Relaxed structures: CaPt6B2

In CaPt6B2, every Ca atom was replaced by Sr or Y. Each began in the structure of CaPt6B2, and the atoms and the lattice relaxed within its symmetry.

CaPt6B2 (P6/mmm), relaxed in optB86b-vdW (VASP):
{"group": "P6/mmm", "cell": {"a": 5.566, "c": 5.503}, "sites": [["B", "2d", "1/3", "2/3", 0.5], ["Ca", "1a", 0, 0, 0], ["Pt", "6i", 0, 0.5, 0.2433]]}

SrPt6B2 (P6/mmm), relaxed in PBEsol (our DFT code):
{"group": "P6/mmm", "cell": {"a": 5.595, "c": 5.464}, "sites": [["B", "2d", "1/3", "2/3", 0.5], ["Pt", "6i", 0, 0.5, 0.2453], ["Sr", "1a", 0, 0, 0]]}

SrPt6B2 (P6/mmm), relaxed in optB86b-vdW (VASP):
{"group": "P6/mmm", "cell": {"a": 5.638, "c": 5.505}, "sites": [["B", "2d", "1/3", "2/3", 0.5], ["Pt", "6i", 0, 0.5, 0.2454], ["Sr", "1a", 0, 0, 0]]}

YPt6B2 (P6/mmm), relaxed in optB86b-vdW (VASP):
{"group": "P6/mmm", "cell": {"a": 5.554, "c": 5.53}, "sites": [["B", "2d", "1/3", "2/3", 0.5], ["Pt", "6i", 0, 0.5, 0.2441], ["Y", "1a", 0, 0, 0]]}

YPt6B2 (P6/mmm), held on the lattice of CaPt6B2, relaxed in r2SCAN (our DFT code):
{"group": "P6/mmm", "cell": {"a": 5.56, "c": 5.486}, "sites": [["B", "2d", "1/3", "2/3", 0.5], ["Pt", "6i", 0, 0.5, 0.2451], ["Y", "1a", 0, 0, 0]]}

YPt6B2 (P6/mmm), held on the lattice of CaPt6B2, relaxed in PBEsol (our DFT code):
{"group": "P6/mmm", "cell": {"a": 5.53, "c": 5.462}, "sites": [["B", "2d", "1/3", "2/3", 0.5], ["Pt", "6i", 0, 0.5, 0.2443], ["Y", "1a", 0, 0, 0]]}

YPt6B2 (P6/mmm), held on the lattice of CaPt6B2, relaxed in optB86b-vdW (VASP):
{"group": "P6/mmm", "cell": {"a": 5.566, "c": 5.503}, "sites": [["B", "2d", "1/3", "2/3", 0.5], ["Pt", "6i", 0, 0.5, 0.2441], ["Y", "1a", 0, 0, 0]]}
